Relaxed structures: MgPt6Pd

One point defect at a time was put into MgPt6Pd: Pt-on-Pd antisite; H interstitial. The perfect cell has 32 atoms. Its lattice was held, and the atoms relaxed.

A neutral Pt-on-Pd antisite in MgPt6Pd (Fm-3m), 32-atom cell, relaxed in r2SCAN:
{"group": "Pm-3m", "cell": {"a": 7.856}, "sites": [["Mg", "1a", 0, 0, 0], ["Mg", "3c", 0, 0.5, 0.5], ["Pd", "3d", 0, 0, 0.5], ["Pt", "1b", 0.5, 0.5, 0.5], ["Pt", "12i", 0, 0.2497, 0.2497], ["Pt", "12j", 0.2499, 0.2499, 0.5]]}

A neutral Pt-on-Pd antisite in MgPt6Pd (Fm-3m), 32-atom cell, relaxed in PBEsol:
{"group": "Pm-3m", "cell": {"a": 7.813}, "sites": [["Mg", "1a", 0, 0, 0], ["Mg", "3c", 0, 0.5, 0.5], ["Pd", "3d", 0, 0, 0.5], ["Pt", "1b", 0.5, 0.5, 0.5], ["Pt", "12i", 0, 0.2498, 0.2498], ["Pt", "12j", 0.2498, 0.2498, 0.5]]}

A neutral H interstitial in MgPt6Pd (Fm-3m), 32-atom cell, relaxed in r2SCAN:
{"group": "P4mm", "cell": {"a": 7.856, "c": 7.856}, "sites": [["H", "1b", 0.5, 0.5, 0.724], ["Mg", "1a", 0, 0, 0.0004], ["Mg", "1b", 0.5, 0.5, 0.009], ["Mg", "2c", 0, 0.5, 0.5005], ["Pd", "1a", 0, 0, 0.5008], ["Pd", "1b", 0.5, 0.5, 0.4929], ["Pd", "2c", 0, 0.5, 0.0012], ["Pt", "4d", 0.249, 0.249, 0.4998], ["Pt", "4d", 0.2491, 0.2491, 0.0015], ["Pt", "4e", 0, 0.2495, 0.2507], ["Pt", "4e", 0, 0.2496, 0.7506], ["Pt", "4f", 0.2474, 0.5, 0.7521], ["Pt", "4f", 0.2483, 0.5, 0.2502]]}

A neutral H interstitial in MgPt6Pd (Fm-3m), 32-atom cell, relaxed in PBEsol:
{"group": "P4mm", "cell": {"a": 7.813, "c": 7.813}, "sites": [["H", "1b", 0.5, 0.5, 0.7251], ["Mg", "1a", 0, 0, 0.0005], ["Mg", "1b", 0.5, 0.5, 0.0087], ["Mg", "2c", 0, 0.5, 0.5004], ["Pd", "1a", 0, 0, 0.5008], ["Pd", "1b", 0.5, 0.5, 0.4926], ["Pd", "2c", 0, 0.5, 0.0013], ["Pt", "4d", 0.2491, 0.2491, 0.4998], ["Pt", "4d", 0.2491, 0.2491, 0.0014], ["Pt", "4e", 0, 0.2495, 0.2507], ["Pt", "4e", 0, 0.2496, 0.7506], ["Pt", "4f", 0.2472, 0.5, 0.752], ["Pt", "4f", 0.2483, 0.5, 0.2502]]}

A neutral H interstitial in MgPt6Pd (Fm-3m), 32-atom cell, relaxed in r2SCAN+SOC:
{"group": "P4mm", "cell": {"a": 7.854, "c": 7.854}, "sites": [["H", "1b", 0.5, 0.5, 0.726], ["Mg", "1a", 0, 0, 0.0002], ["Mg", "1b", 0.5, 0.5, 0.009], ["Mg", "2c", 0, 0.5, 0.5006], ["Pd", "1a", 0, 0, 0.5007], ["Pd", "1b", 0.5, 0.5, 0.4924], ["Pd", "2c", 0, 0.5, 0.0013], ["Pt", "4d", 0.249, 0.249, 0.4997], ["Pt", "4d", 0.2491, 0.2491, 0.0015], ["Pt", "4e", 0, 0.2495, 0.2506], ["Pt", "4e", 0, 0.2496, 0.7505], ["Pt", "4f", 0.2472, 0.5, 0.752], ["Pt", "4f", 0.2482, 0.5, 0.2501]]}
